Relaxed point defects in CaSn2Te3 (P4/mmm)

Each is one defect in a periodic cell, named by the atoms that it adds and removes. Nearby atoms may have rearranged, and its site needn't be the most stable one. Unless it was free, the lattice is the bulk crystal's, which may come from another functional.

One Ca vacancy (Ca15Sn32Te48), relaxed in r2SCAN:
95
Lattice="12.7607 0 0 0 12.7607 0 12.7607 12.7607 19.1952" pbc="T T T"
Te 12.723 12.723 3.132
Te 3.139 3.139 3.192
Te 9.527 3.14 3.193
Te 6.322 6.322 3.171
Te 12.707 6.321 3.161
Te 3.14 9.527 3.193
Te 9.531 9.531 3.195
Te 6.321 12.707 3.161
Sn 6.404 3.23 3.356
Sn 12.783 3.191 3.43
Sn 3.23 6.404 3.356
Sn 9.642 6.402 3.359
Sn 6.402 9.642 3.359
Sn 12.782 9.694 3.429
Sn 3.191 12.783 3.43
Sn 9.694 12.782 3.429
Te 9.535 6.32 6.366
Ca 12.726 6.346 6.364
Te 15.936 6.317 6.365
Ca 6.351 6.351 6.367
Te 6.32 9.535 6.366
Te 12.727 9.523 6.391
Sn 9.719 9.719 6.426
Sn 15.974 9.726 6.421
Ca 6.346 12.726 6.364
Te 9.523 12.727 6.391
Te 15.936 12.725 6.39
Te 6.317 15.936 6.365
Te 12.725 15.936 6.39
Sn 9.726 15.974 6.421
Sn 15.99 15.99 6.415
Te 9.549 9.549 9.57
Te 15.924 9.549 9.568
Sn 12.794 9.75 9.633
Te 12.738 12.738 9.59
Te 19.089 12.721 9.582
Sn 9.75 12.794 9.633
Sn 16.017 12.799 9.647
Te 9.549 15.924 9.568
Te 15.926 15.926 9.568
Sn 12.799 16.017 9.647
Te 12.721 19.089 9.582
Te 19.094 19.094 9.575
Sn 19.173 9.683 9.676
Sn 19.178 16.033 9.68
Sn 9.683 19.173 9.676
Sn 16.033 19.178 9.68
Te 12.72 9.551 12.73
Te 19.095 9.554 12.733
Sn 9.673 9.673 12.727
Sn 16.024 9.673 12.732
Te 9.551 12.72 12.73
Ca 12.737 12.737 12.737
Te 15.943 12.722 12.729
Te 12.722 15.943 12.729
Te 19.097 15.939 12.734
Sn 9.673 16.024 12.732
Sn 16.028 16.028 12.737
Te 9.554 19.095 12.733
Te 15.939 19.097 12.734
Ca 19.122 12.738 12.755
Ca 12.738 19.122 12.755
Ca 19.12 19.12 12.758
Te 15.923 15.923 15.94
Te 22.302 15.923 15.941
Te 15.923 22.302 15.941
Te 22.302 22.302 15.942
Te 12.719 12.719 15.962
Te 19.099 12.718 15.967
Te 12.718 19.099 15.967
Te 19.098 19.098 15.969
Sn 16.007 12.794 16.08
Sn 22.394 12.794 16.073
Sn 12.794 16.007 16.08
Sn 19.179 16.013 16.078
Sn 16.013 19.179 16.078
Sn 22.398 19.179 16.077
Sn 12.794 22.394 16.073
Sn 19.179 22.398 16.077
Te 15.934 12.742 19.107
Te 22.302 12.742 19.106
Te 12.742 15.934 19.107
Te 19.121 15.931 19.123
Te 15.931 19.121 19.123
Te 22.306 19.121 19.123
Te 12.742 22.302 19.106
Te 19.121 22.306 19.123
Ca 15.923 15.923 19.168
Ca 22.314 15.921 19.169
Ca 19.115 19.115 19.168
Ca 25.494 19.115 19.168
Ca 15.921 22.314 19.169
Ca 22.315 22.315 19.171
Ca 19.115 25.494 19.168
Ca 25.491 25.491 19.171
